Relaxed surfaces of Ba6Sc2Te3O18 (Immm)

Miller indices refer to the conventional cell with roughly a = 17.3 Å, b = 8.2 Å, c = 5.8 Å. A slab's termination, or an adsorbate's site, needn't be the most stable one. Unless it was free, the lattice is the bulk crystal's, which may come from another functional.

A (110) slab (12 Ba, 36 O, 4 Sc and 6 Te atoms), relaxed in r2SCAN with the first 25 atoms held:
58
Lattice="5.8176 0 0 2.9088 9.6863 0 0 0 30.5517" pbc="T T F"
Sc 5.818 5.323 12.122
O 2.909 8.735 12.582
O 1.542 4.005 12.739
O 4.276 4.005 12.739
Ba 5.818 8.896 12.928
Te 2.909 2.755 13.325
O 1.575 1.549 13.889
O 4.243 1.549 13.889
Ba 2.909 6.33 14.017
O 5.818 6.094 14.106
O 2.909 3.592 15.123
Ba 5.818 3.356 15.212
O 4.484 8.138 15.34
O 7.152 8.138 15.34
Te 5.818 6.931 15.904
Ba 2.909 0.79 16.301
O 4.451 5.681 16.49
O 7.185 5.681 16.49
O 5.818 0.952 16.647
Sc 2.909 4.363 17.107
Ba 2.909 7.996 17.575
O 1.415 3.009 17.741
O 4.403 3.009 17.741
O 5.818 7.777 17.699
Te 5.818 1.742 18.334
O 4.504 4.577 7.952
O 7.131 4.577 7.952
Te 5.818 3.451 8.619
Ba 5.818 6.884 8.873
O 1.345 2.159 9.108
O 4.473 2.159 9.108
O 2.909 7.121 9.175
Sc 2.909 0.951 9.798
Ba 2.909 4.502 10.071
O 5.818 4.283 10.341
O 4.384 9.193 10.317
O 7.251 9.193 10.317
Te 2.909 7.968 10.839
O 4.33 6.669 11.446
O 7.305 6.669 11.446
O 2.909 1.901 11.537
Ba 5.818 1.637 11.664
O 1.392 0.491 18.928
O 4.425 0.491 18.928
O 2.909 5.322 19.002
Ba 5.818 5.219 19.052
Sc 5.818 8.854 19.6
O 5.818 2.51 20.061
O 4.275 7.462 20.133
O 7.36 7.462 20.133
Ba 2.909 2.735 20.338
Te 2.909 6.208 20.81
O 1.524 5.038 21.335
O 4.294 5.038 21.335
Ba 2.909 9.633 21.34
O 5.818 9.579 21.438
Ba 5.818 6.939 22.453
O 2.909 7.221 22.45

A (110) slab (12 Ba, 36 O, 4 Sc and 6 Te atoms), relaxed in r2SCAN:
58
Lattice="5.8176 0 0 2.9088 9.6863 0 0 0 31.8743" pbc="T T F"
O 5.818 6.096 8.012
Ba 2.909 6.551 8.031
O 4.458 8.144 9.298
O 7.177 8.144 9.298
Te 5.818 6.862 9.721
Ba 2.909 0.632 10.25
O 4.355 5.674 10.347
O 7.28 5.674 10.347
O 5.818 0.908 10.445
Sc 2.909 4.437 11.17
Ba 2.909 7.977 11.51
O 1.468 2.985 11.604
O 4.35 2.985 11.604
O 5.818 7.691 11.589
Te 5.818 1.761 12.092
O 1.425 0.442 12.727
O 4.392 0.442 12.727
O 2.909 5.373 12.911
Ba 5.818 5.157 12.971
Sc 5.818 8.78 13.407
O 5.818 2.495 13.818
O 4.27 7.476 14.095
O 7.365 7.476 14.095
Ba 2.909 2.662 14.221
Te 2.909 6.243 14.712
O 1.571 5.027 15.238
O 4.246 5.027 15.238
Ba 5.818 0.146 15.278
O 5.818 9.593 15.378
O 2.909 7.059 16.496
O 1.571 1.94 16.636
O 4.246 1.94 16.636
Ba 5.818 6.82 16.596
Te 2.909 0.724 17.163
Ba 2.909 4.304 17.653
O 4.456 9.177 17.779
O 7.179 9.177 17.779
O 5.818 4.471 18.056
Sc 2.909 7.873 18.467
Ba 5.818 1.81 18.904
O 2.909 1.593 18.963
O 4.392 6.525 19.147
O 7.243 6.525 19.147
Te 5.818 5.205 19.783
O 1.468 3.982 20.27
O 4.35 3.982 20.27
O 2.909 8.962 20.285
Ba 5.818 8.676 20.364
Sc 2.909 2.529 20.704
O 5.818 6.059 21.43
O 1.463 1.293 21.527
O 4.355 1.293 21.527
Ba 2.909 6.334 21.625
Te 5.818 0.104 22.154
O 4.269 8.508 22.576
O 7.367 8.508 22.576
Ba 2.909 0.415 23.844
O 5.818 0.87 23.862

A (011) slab (18 Ba, 54 O, 6 Sc and 9 Te atoms), relaxed in r2SCAN:
87
Lattice="10.066 0 0 -5.033 8.7723 0 0 0 30.0429" pbc="T T F"
Sc 0.003 5.89 8.257
O -0.834 4.408 9.015
O 1.71 5.806 9.01
Ba 1.789 2.691 9.096
Ba 6.457 5.834 9.097
O -0.905 7.316 9.064
O 4.104 1.308 9.227
O -0.784 1.683 9.204
O 6.859 3.077 9.201
O 4.072 4.391 9.214
O 4.116 7.154 9.187
O -3.3 8.675 9.264
Ba 6.812 0.197 9.381
Te -1.633 3.015 10.225
Te 3.351 5.783 10.225
Te -1.737 8.745 10.281
O 2.52 7.088 11.308
O 7.681 1.7 11.379
Ba 5.082 2.818 11.352
O -0.015 3.101 11.362
O 2.484 4.412 11.369
O -2.377 4.464 11.358
O 4.97 5.784 11.418
O -2.503 7.315 11.419
O -0.203 8.67 11.367
Ba 4.9 8.764 11.362
O 2.482 1.379 11.46
Ba 0.06 5.973 11.653
Sc 1.67 2.916 12.654
Sc -3.35 5.867 12.655
Ba 8.3 2.778 13.764
O 3.395 3.07 13.84
Ba 3.284 5.991 13.768
Ba 3.5 0.004 13.944
O 0.787 1.419 13.874
O 5.776 1.714 13.868
O 0.763 4.355 13.939
O 5.819 4.426 13.869
O -1.625 5.753 13.922
O -4.211 7.381 13.866
O 0.773 7.062 13.991
O 3.497 8.758 13.951
Te 10.056 0 15.021
Te 5.021 3.042 14.96
Te -0.008 5.731 15.083
O 1.515 0.014 16.092
O 4.239 1.711 16.052
O 6.637 3.019 16.121
O 4.249 4.417 16.103
Ba 1.513 8.768 16.099
O 9.223 1.391 16.177
O -0.807 4.346 16.174
O 1.617 5.703 16.203
O -0.764 7.059 16.175
O 4.225 7.353 16.169
Ba 1.729 2.781 16.274
Ba -3.288 5.994 16.279
Sc 8.362 2.905 17.388
Sc 3.342 5.856 17.389
Ba 4.952 2.8 18.39
O 7.515 1.457 18.624
O 0.042 2.988 18.625
O 2.53 7.393 18.583
Ba 0.112 0.008 18.681
O 5.215 0.102 18.676
O 2.492 1.685 18.735
O 7.389 4.308 18.685
O 2.528 4.361 18.674
O 5.027 5.671 18.681
Ba -0.07 5.954 18.691
O -2.669 7.073 18.664
Te 6.749 0.028 19.762
Te 1.662 2.989 19.818
Te 6.645 5.757 19.818
Ba -1.8 8.575 20.662
O 8.312 0.097 20.779
O 0.94 4.382 20.828
O -1.847 5.695 20.842
O 5.796 7.089 20.839
O 0.908 7.465 20.816
O 0.896 1.619 20.856
Ba -1.445 2.939 20.946
Ba 3.223 6.081 20.947
O 5.917 1.456 20.978
O 3.302 2.967 21.033
O 5.846 4.364 21.028
Sc 5.01 2.882 21.786

A (310) slab (18 Ba, 54 O, 6 Sc and 9 Te atoms), relaxed in r2SCAN:
87
Lattice="5.8176 0 0 2.9088 15.1256 0 0 0 30.0446" pbc="T T F"
Sc 5.818 6.673 8.236
O 1.522 5.767 8.897
O 4.296 5.767 8.897
O 5.818 8.389 8.96
Ba 5.818 13.466 9.035
Ba 5.818 3.001 9.058
O 2.909 3.428 9.126
O 4.45 10.899 9.128
O 7.185 10.899 9.128
O 1.373 0.744 9.307
O 4.445 0.744 9.307
Ba 2.909 8.685 9.316
O 2.909 13.454 9.358
Te 2.909 4.973 10.141
Te 5.818 10.201 10.189
Te 2.909 15.047 10.319
O 2.909 6.566 11.107
Ba 2.909 1.63 11.316
O 1.474 4.268 11.295
O 4.343 4.268 11.295
O 4.515 9.319 11.273
O 7.12 9.319 11.273
Ba 2.909 11.689 11.408
O 5.818 11.785 11.389
O 5.818 1.63 11.479
O 4.294 14.342 11.544
O 7.341 14.342 11.544
Ba 5.818 6.926 11.667
Sc 5.818 3.362 12.607
Sc 5.818 13.458 12.681
Ba 2.909 5.198 13.738
Ba 5.818 9.991 13.733
O 2.909 0.167 13.83
O 1.546 2.594 13.805
O 4.272 2.594 13.805
O 5.818 5.039 13.947
O 2.909 10.271 13.926
O 4.328 12.607 13.906
O 7.308 12.607 13.906
O 4.476 7.4 14.014
O 7.159 7.4 14.014
Ba 2.909 15.114 13.993
Te 2.909 1.78 14.933
Te 2.909 11.78 15.022
Te 5.818 6.654 15.112
O 1.567 1.034 16.031
O 4.25 1.034 16.031
O 2.909 3.394 16.097
Ba 2.909 8.445 16.052
O 4.328 10.952 16.139
O 7.308 10.952 16.139
O 2.909 13.288 16.119
O 1.363 5.84 16.24
O 4.455 5.84 16.24
O 5.818 8.266 16.215
Ba 5.818 3.236 16.306
Ba 5.818 13.568 16.311
Sc 2.909 5.072 17.438
Sc 5.818 10.101 17.364
Ba 2.909 1.508 18.377
O 4.294 9.217 18.501
O 7.341 9.217 18.501
O 2.909 6.803 18.565
Ba 2.909 11.87 18.637
O 1.434 4.166 18.75
O 4.383 4.166 18.75
Ba 5.818 6.804 18.729
O 5.818 11.774 18.656
O 4.515 14.241 18.772
O 7.12 14.241 18.772
O 5.818 1.867 18.937
Te 2.909 8.512 19.726
Te 5.818 3.46 19.903
Te 5.818 13.358 19.856
O 1.536 7.69 20.738
O 4.281 7.69 20.738
O 2.909 10.105 20.687
Ba 2.909 14.874 20.728
O 5.818 5.006 20.919
O 4.45 12.66 20.917
O 7.185 12.66 20.917
Ba 2.909 5.432 20.987
Ba 5.818 10.094 21.01
O 2.909 0.044 21.084
O 1.387 2.667 21.148
O 4.431 2.667 21.148
Sc 2.909 1.761 21.809
